Relaxed surfaces of Zr2Ir (I4/mcm)

Miller indices refer to the conventional cell with roughly a = 6.5 Å, c = 5.7 Å. A slab's termination, or an adsorbate's site, needn't be the most stable one. Unless it was free, the lattice is the bulk crystal's, which may come from another functional.

A (110) slab (6 Ir and 12 Zr atoms), relaxed in r2SCAN with the first 6 atoms held:
18
Lattice="5.4305 0 0 -2.3543 4.8936 0 0 0 27.1966" pbc="T T F"
Zr -0.408 3.67 12.098
Ir 0.769 1.223 12.8
Ir 2.307 3.67 12.8
Zr 3.484 1.223 13.503
Zr 0.943 2.821 15.099
Zr -1.759 4.52 15.099
Zr 3.484 1.223 7.548
Ir 0.769 1.223 8.319
Ir 2.307 3.67 8.319
Zr -0.408 3.67 8.84
Zr 4.814 0.388 10.469
Zr 2.155 2.059 10.469
Zr 3.484 1.223 16.607
Ir 0.769 1.223 17.453
Ir 2.307 3.67 17.453
Zr -0.408 3.67 18.243
Zr 4.661 0.484 19.449
Zr 2.308 1.963 19.449

A (110) slab (12 Ir and 24 Zr atoms), relaxed in r2SCAN:
36
Lattice="5.4305 0 0 -0.7218 9.7872 0 0 0 28.7927" pbc="T T F"
Zr 1.553 7.736 7.808
Zr 3.959 9.397 7.81
Zr 2.034 1.173 9.084
Zr 4.204 6.173 9.081
Ir 4.742 1.252 9.764
Ir 1.494 6.091 9.758
Ir 0.042 8.567 9.763
Ir 3.118 3.669 9.916
Zr 0.401 3.672 10.429
Zr 2.758 8.568 10.626
Zr 0.609 0.379 12.105
Zr 3.273 2.062 12.069
Zr 2.967 5.281 12.06
Zr 0.196 6.966 12.099
Zr 0.406 3.669 13.699
Zr 2.764 8.565 13.691
Ir 4.664 1.228 14.44
Ir 3.121 3.666 14.353
Ir 1.58 6.112 14.369
Ir 0.053 8.569 14.424
Zr 1.949 1.224 15.093
Zr 4.299 6.115 15.102
Zr 4.512 2.832 16.723
Zr 1.745 4.515 16.687
Zr 1.437 7.715 16.694
Zr 4.096 9.4 16.733
Zr 4.305 6.113 18.167
Zr 1.953 1.222 18.364
Ir 4.667 1.224 18.876
Ir 3.042 3.642 19.029
Ir 1.59 6.114 19.03
Ir 0.138 8.59 19.034
Zr 0.321 3.721 19.709
Zr 2.859 8.507 19.712
Zr 3.104 5.284 20.982
Zr 0.08 6.945 20.985

A (211) slab (10 Ir and 20 Zr atoms), relaxed in r2SCAN:
30
Lattice="5.4305 0 0 -0.8163 8.6613 0 0 0 26.6891" pbc="T T F"
Ir 2.322 5.496 7.772
Zr 0.617 0.812 7.948
Zr 3.372 2.937 8.209
Zr -0.479 5.775 8.167
Ir 0.636 3.313 8.68
Zr 2.367 8.024 8.748
Ir 4.585 1.346 10.059
Zr 2.208 5.287 10.313
Zr -0.376 7.518 10.75
Zr 1.904 1.756 10.75
Zr 4.864 3.955 11.171
Ir 2.332 7.929 11.405
Ir 0.784 5.919 12.737
Zr 4.494 1.265 12.896
Zr 3.514 6.291 13.335
Zr 1.916 3.47 13.354
Zr 0.937 8.496 13.793
Ir 4.647 3.843 13.952
Ir 3.098 1.833 15.284
Zr 0.566 5.806 15.518
Zr 0.376 2.244 15.94
Zr 3.526 8.006 15.939
Zr 3.222 4.475 16.376
Ir 0.845 8.416 16.63
Zr 3.063 1.738 17.941
Ir 4.794 6.449 18.01
Zr 0.479 3.987 18.522
Zr 2.059 6.824 18.481
Zr 0.199 0.289 18.741
Ir 3.108 4.266 18.917

A (101) slab (8 Ir and 16 Zr atoms), relaxed in r2SCAN:
24
Lattice="5.4305 0 0 -1.5381 5.2081 0 0 0 30.7799" pbc="T T F"
Zr 0.444 2.168 7.58
Ir -0.862 4.754 7.951
Zr 1.843 5.204 8.192
Zr 3.494 2.816 9.686
Ir 0.847 3.363 9.902
Zr 0.929 0.656 10.332
Zr 2.11 5.085 11.818
Ir 2.307 2.332 12.176
Zr -0.407 2.966 12.495
Zr 1.123 0.558 13.98
Ir 3.844 1.173 14.306
Zr 2.485 3.607 14.641
Zr -0.225 2.821 16.139
Ir 5.384 0.047 16.474
Zr 2.675 0.662 16.8
Zr 2.667 3.462 18.285
Ir -0.047 4.096 18.604
Zr 0.15 1.344 18.962
Zr 2.869 0.564 20.448
Ir 1.413 3.066 20.878
Zr 4.197 3.613 21.094
Zr 0.416 1.224 22.588
Ir 3.122 1.674 22.829
Zr 1.816 4.26 23.2

A (310) slab (10 Ir and 20 Zr atoms), relaxed in r2SCAN:
30
Lattice="5.7801 0 0 -2.8901 10.2805 0 0 0 24.0235" pbc="T T F"
Zr 0 0.117 7.618
Zr 2.89 5.882 7.728
Ir 1.563 2.137 8.003
Ir 4.217 2.137 8.003
Zr 0 7.825 8.304
Zr 0 4.295 8.462
Zr 2.89 0.313 9.608
Zr 2.89 3.595 9.804
Ir -1.443 6.208 9.818
Ir 1.443 6.208 9.818
Zr 2.89 8.64 10.069
Zr 0 1.655 10.326
Zr 0 7.977 11.494
Zr 0 4.499 11.774
Ir 1.438 0 12.012
Ir 4.342 0 12.012
Zr 2.89 5.782 12.249
Zr 2.89 2.303 12.53
Zr 2.89 8.626 13.698
Zr 0 1.641 13.954
Ir 1.447 4.072 14.205
Ir 4.333 4.072 14.205
Zr 0 6.685 14.219
Zr 0 9.967 14.415
Zr 2.89 5.986 15.562
Zr 2.89 2.456 15.719
Ir -1.327 8.143 16.02
Ir 1.327 8.143 16.02
Zr 0 4.399 16.296
Zr 2.89 10.164 16.406

A (332) slab (16 Ir and 32 Zr atoms), relaxed in r2SCAN:
48
Lattice="9.1951 0 0 0 9.8137 0 0 0 24.59" pbc="T T F"
Zr 2.299 8.845 7.622
Zr 2.299 2.293 7.745
Ir 0.146 0.831 7.759
Ir 4.452 0.831 7.759
Zr 0.856 5.821 7.781
Zr 3.741 5.821 7.781
Zr 6.896 9.672 8.671
Ir 4.664 8.02 8.845
Ir 9.129 8.02 8.845
Zr 5.274 3.097 9.009
Zr 8.518 3.097 9.009
Zr 6.896 6.448 8.989
Ir 4.671 5.514 10.225
Ir 9.122 5.514 10.225
Zr 0.76 0.578 10.253
Zr 3.837 0.578 10.253
Zr 2.299 3.971 10.278
Zr 2.299 7.227 10.286
Zr 6.896 1.329 11.565
Ir 4.613 2.986 11.585
Ir 9.18 2.986 11.585
Zr 5.306 7.923 11.626
Zr 8.486 7.923 11.626
Zr 6.896 4.622 11.651
Zr 2.299 8.701 12.939
Ir 0.015 0.523 13.005
Ir 4.582 0.523 13.005
Zr 2.299 2.18 13.025
Zr 0.709 5.4 12.964
Zr 3.889 5.4 12.964
Zr 5.358 2.931 14.337
Zr 8.435 2.931 14.337
Zr 6.896 6.096 14.304
Zr 6.896 9.352 14.312
Ir 0.074 7.808 14.365
Ir 4.524 7.808 14.365
Zr 0.677 0.412 15.581
Zr 3.921 0.412 15.581
Zr 2.299 6.874 15.601
Ir 0.066 5.302 15.745
Ir 4.531 5.302 15.745
Zr 2.299 3.651 15.919
Zr 6.896 1.216 16.845
Ir 4.743 2.678 16.831
Ir 9.049 2.678 16.831
Zr 5.454 7.502 16.808
Zr 8.339 7.502 16.808
Zr 6.896 4.477 16.968

A (100) slab (20 Ir and 40 Zr atoms), relaxed in r2SCAN:
60
Lattice="5.7801 0 0 0 13.0039 0 0 0 31.2548" pbc="T T F"
Ir 1.442 12.991 7.696
Ir 4.338 12.991 7.696
Zr 0 2.094 8.575
Zr 2.89 10.9 8.598
Zr 2.89 4.538 8.799
Zr 0 8.483 8.817
Zr 2.89 1.002 9.643
Zr 0 11.996 9.657
Zr 0 5.451 9.887
Zr 2.89 7.566 9.911
Ir 1.441 3.19 10.521
Ir 4.339 3.19 10.521
Ir 1.448 9.816 10.554
Ir 4.332 9.816 10.554
Zr 0 1.237 11.93
Zr 2.89 5.413 11.889
Zr 0 7.592 11.903
Zr 2.89 11.765 11.951
Zr 2.89 2.183 12.85
Zr 0 4.4 12.88
Zr 2.89 8.619 12.928
Zr 0 10.803 12.904
Ir 1.446 0.003 13.948
Ir 4.334 0.003 13.948
Ir 1.443 6.496 14.095
Ir 4.337 6.496 14.095
Zr 0 2.117 15.09
Zr 2.89 4.359 15.066
Zr 0 8.653 15.146
Zr 2.89 10.867 15.152
Zr 2.89 1.1 16.109
Zr 0 11.89 16.103
Zr 0 5.394 16.188
Zr 2.89 7.636 16.165
Ir 1.447 3.256 17.16
Ir 4.333 3.256 17.16
Ir 1.444 9.75 17.307
Ir 4.336 9.75 17.307
Zr 0 1.134 18.327
Zr 2.89 5.353 18.375
Zr 0 7.57 18.405
Zr 2.89 11.954 18.351
Zr 2.89 8.516 19.325
Zr 0 10.992 19.304
Zr 2.89 2.161 19.351
Zr 0 4.34 19.366
Ir 1.449 6.563 20.733
Ir 4.331 6.563 20.733
Ir 1.442 12.941 20.701
Ir 4.338 12.941 20.701
Zr 0 2.187 21.344
Zr 2.89 4.302 21.368
Zr 0 8.751 21.612
Zr 2.89 10.761 21.598
Zr 2.89 1.27 22.438
Zr 0 5.215 22.456
Zr 2.89 7.659 22.68
Zr 0 11.857 22.657
Ir 1.448 9.766 23.559
Ir 4.332 9.766 23.559

A (321) slab (12 Ir and 24 Zr atoms), relaxed in r2SCAN:
36
Lattice="5.4305 0 0 2.2599 13.0693 0 0 0 24.7312" pbc="T T F"
Zr 4.193 3.282 7.833
Ir 3.955 8.955 7.898
Zr 4.96 6.414 7.953
Zr 6.642 9.037 8.388
Ir 2.203 6.54 8.53
Zr 6.733 12.799 8.795
Ir 0.75 4.266 9.167
Zr 3.887 11.174 9.35
Zr 1.841 1.818 9.557
Ir 4.604 2.03 10.043
Zr 3.377 4.747 10.185
Zr 3.696 8.187 10.366
Zr 6.279 6.678 10.928
Ir 5.362 12.856 10.997
Zr 6.559 10.287 11.202
Zr 0.385 0.06 11.749
Ir 3.858 10.563 11.913
Zr 6.003 3.67 12.035
Zr 3.32 2.126 12.696
Ir 2.294 8.303 12.818
Zr 3.508 5.736 12.982
Zr 5.024 8.579 13.529
Ir 6.22 6.009 13.734
Zr 5.304 12.188 13.803
Zr 2.456 10.679 14.365
Zr 0.516 1.049 14.547
Ir 4.719 3.766 14.688
Zr 2.051 3.978 15.175
Zr 2.265 7.692 15.381
Ir 3.142 1.53 15.564
Zr 4.849 6.066 15.936
Ir 3.949 12.326 16.201
Zr 4.941 9.828 16.343
Ir 2.198 9.911 16.834
Zr 6.623 12.452 16.779
Zr 5.13 2.515 16.898

A (312) slab (14 Ir and 28 Zr atoms), relaxed in r2SCAN:
42
Lattice="5.4305 0 0 0.7218 13.429 0 0 0 26.2155" pbc="T T F"
Zr 3.455 3.553 7.738
Zr 0.584 1.386 7.807
Ir 0.852 3.946 8.236
Ir 3.896 10.811 8.334
Zr 1.094 11.138 8.685
Zr 3.138 0.015 8.854
Zr 2.087 6.203 9.19
Zr 4.92 8.385 9.191
Ir 2.2 8.854 9.64
Ir 4.506 2.213 9.75
Zr 1.875 2.734 10.379
Zr 4.742 4.983 10.368
Zr 3.735 11.038 10.893
Zr 1.169 13.313 10.884
Ir 0.667 7.156 11.306
Ir 3.163 0.396 11.499
Zr 3.44 7.717 11.944
Zr 0.96 9.897 12.002
Zr 4.513 2.65 12.56
Zr 1.879 4.991 12.582
Ir 4.622 5.418 13.054
Ir 2.346 12.105 13.161
Zr 5.09 12.532 13.634
Zr 1.733 1.445 13.655
Zr 0.578 7.626 14.213
Zr 3.529 9.807 14.271
Ir 3.084 3.698 14.716
Ir 0.872 10.367 14.91
Zr 0.369 4.211 15.332
Zr 3.233 6.486 15.322
Zr 4.372 1.361 15.837
Zr 2.227 12.541 15.848
Ir 1.74 1.881 16.465
Ir 4.768 8.669 16.575
Zr 2.048 9.138 17.025
Zr 4.882 11.321 17.026
Zr 3.108 4.08 17.361
Zr 0.444 6.385 17.531
Ir 3.073 6.713 17.881
Ir 5.394 0.148 17.979
Zr 0.232 2.709 18.409
Zr 2.792 0.542 18.478

A (112) slab (10 Ir and 20 Zr atoms), relaxed in r2SCAN:
30
Lattice="5.4305 0 0 0 9.1951 0 0 0 26.4861" pbc="T T F"
Zr 0.966 2.299 7.747
Ir 2.21 0.091 8.429
Ir 2.21 4.507 8.429
Zr 4.98 5.178 8.369
Zr 4.98 8.614 8.369
Zr 3.722 2.299 9.325
Zr 2.516 6.896 9.769
Zr 1.146 0.742 10.793
Zr 1.146 3.856 10.793
Ir 3.915 4.708 10.785
Ir 3.915 9.085 10.785
Zr 5.264 6.896 11.602
Zr 3.992 2.299 12.456
Ir 5.383 4.664 13.243
Zr 2.668 5.26 13.243
Zr 2.668 8.533 13.243
Ir 5.383 9.129 13.243
Zr 1.344 2.299 14.03
Zr 0.072 6.896 14.884
Zr 4.19 0.742 15.693
Zr 4.19 3.856 15.693
Ir 1.421 4.708 15.701
Ir 1.421 9.085 15.701
Zr 2.82 6.896 16.717
Zr 1.614 2.299 17.161
Ir 3.126 0.091 18.057
Ir 3.126 4.507 18.057
Zr 0.356 5.178 18.117
Zr 0.356 8.614 18.117
Zr 4.37 2.299 18.739

A (111) slab (24 Ir and 48 Zr atoms), relaxed in r2SCAN:
72
Lattice="8.6997 0 0 1.019 15.6124 0 0 0 25.7944" pbc="T T F"
Zr 5.603 0.941 7.818
Zr 5.167 14.058 7.794
Zr 2.087 1.451 8.289
Zr 6.795 9.283 8.375
Ir 8.265 0.484 8.491
Ir 6.678 11.881 8.524
Ir 1.937 4.047 8.58
Ir 4.529 8.165 8.607
Zr 8.012 3.155 8.775
Zr 4.095 10.968 8.765
Zr 2.291 14.002 9.343
Zr 4.462 3.508 9.4
Zr 6.24 6.206 9.39
Zr 9.286 11.201 9.357
Zr 2.514 6.551 9.664
Zr 7.502 14.307 9.811
Ir 2.383 9.328 10.138
Ir 6.331 1.637 10.228
Ir 8.702 5.43 10.176
Ir 4.759 13.134 10.204
Zr 3.777 0.354 10.473
Zr 8.629 8.173 10.657
Zr 0.16 0.736 11.079
Zr 1.81 3.443 11.09
Zr 4.969 8.576 11.105
Zr 6.653 11.259 11.112
Zr 6.954 3.88 11.702
Zr 3.049 11.554 11.698
Ir 4.401 2.739 11.99
Ir 6.745 6.603 11.974
Ir 9.217 10.531 11.973
Ir 2.963 14.345 11.995
Zr 9.048 13.326 12.163
Zr 4.162 5.527 12.26
Zr 6.209 0.684 12.868
Zr 0.688 5.853 12.926
Zr 2.345 8.491 12.919
Zr 5.571 13.659 12.876
Zr 2.736 1.01 13.534
Zr 7.568 8.824 13.632
Ir 2.496 3.798 13.804
Ir 4.954 7.804 13.8
Ir 7.399 11.619 13.821
Ir 1.172 15.547 13.82
Zr 8.644 2.657 14.092
Zr 4.867 10.596 14.097
Zr 5.087 3.095 14.705
Zr 6.738 5.802 14.716
Zr 1.264 10.891 14.682
Zr 2.948 13.574 14.689
Zr 7.987 13.977 15.137
Zr 3.121 6.183 15.321
Ir 6.896 1.107 15.618
Ir 0.566 4.901 15.566
Ir 3.157 9.016 15.59
Ir 5.533 12.821 15.656
Zr 9.114 7.843 15.984
Zr 5.403 15.598 16.13
Zr 0.657 0.332 16.404
Zr 2.436 3.029 16.394
Zr 7.33 10.949 16.438
Zr 5.626 8.148 16.451
Zr 7.585 3.383 17.02
Zr 3.821 11.182 17.03
Ir 4.961 2.49 17.214
Ir 3.388 13.985 17.187
Ir 7.332 6.054 17.304
Ir 1.238 10.269 17.271
Zr 1.121 12.866 17.419
Zr 4.81 5.087 17.505
Zr 1.294 5.596 17.976
Zr 2.749 8.092 18.001

A (301) slab (24 Ir and 48 Zr atoms), relaxed in r2SCAN:
72
Lattice="9.8137 0 0 4.3077 12.2696 0 0 0 27.2603" pbc="T T F"
Zr 2.306 1.313 7.785
Zr 9.043 1.618 7.82
Ir 7.674 11.167 8.295
Ir 5.581 4.865 8.371
Zr 5.548 0.378 8.656
Zr 10.587 4.417 8.741
Zr 7.869 6.304 8.68
Zr 12.491 10.571 8.738
Ir 4.923 11.922 8.938
Ir 3.071 5.788 9.218
Zr 5.924 9.352 9.539
Zr 9.25 9.371 9.557
Zr 3.854 3.178 9.69
Zr 7.18 3.329 9.732
Ir 7.962 0.602 9.929
Ir 10.222 6.839 9.885
Zr 10.475 2.12 10.599
Zr 5.364 6.077 10.642
Zr 12.585 8.178 10.645
Zr 7.407 12.256 10.609
Ir 7.622 7.663 10.887
Ir 5.511 1.451 11.077
Zr 2.119 5.048 11.551
Zr 8.769 5.099 11.644
Zr 4.184 11.13 11.558
Zr 10.782 11.102 11.601
Ir 5.139 8.534 12.034
Ir 3.008 2.375 12.184
Zr 7.962 1.794 12.594
Zr 10.052 7.983 12.569
Zr 5.414 3.708 12.729
Zr 7.51 9.882 12.651
Ir 12.425 9.397 13.139
Ir 10.279 3.273 13.173
Zr 4.608 0.554 13.587
Zr 1.349 0.682 13.642
Zr 6.867 6.77 13.618
Zr 3.608 6.898 13.674
Ir 7.751 4.179 14.087
Ir 9.913 10.325 14.121
Zr 2.802 3.744 14.531
Zr 5.014 9.839 14.609
Zr 10.068 5.658 14.666
Zr 12.285 11.738 14.692
Ir 5.208 5.077 15.076
Ir 7.385 11.188 15.226
Zr 9.26 2.353 15.617
Zr 6.097 2.404 15.709
Zr 8.34 8.591 15.702
Zr 11.555 8.619 15.659
Ir 2.705 6.001 16.183
Ir 4.901 12.059 16.374
Zr 2.852 1.375 16.619
Zr 9.752 11.543 16.615
Zr 7.555 5.332 16.661
Zr 5.116 7.466 16.652
Ir 10.068 6.85 17.331
Ir 7.808 0.613 17.375
Zr 10.85 4.123 17.529
Zr 4.362 4.274 17.57
Zr 6.6 10.37 17.721
Zr 13.087 10.351 17.704
Ir 5.145 1.664 18.042
Ir 7.601 7.799 18.322
Zr 7.443 3.035 18.519
Zr 9.846 9.15 18.522
Zr 10.161 1.148 18.58
Zr 2.668 7.074 18.604
Ir 2.635 2.587 18.889
Ir 4.85 8.555 18.966
Zr 8.986 5.834 19.441
Zr 5.91 6.139 19.475
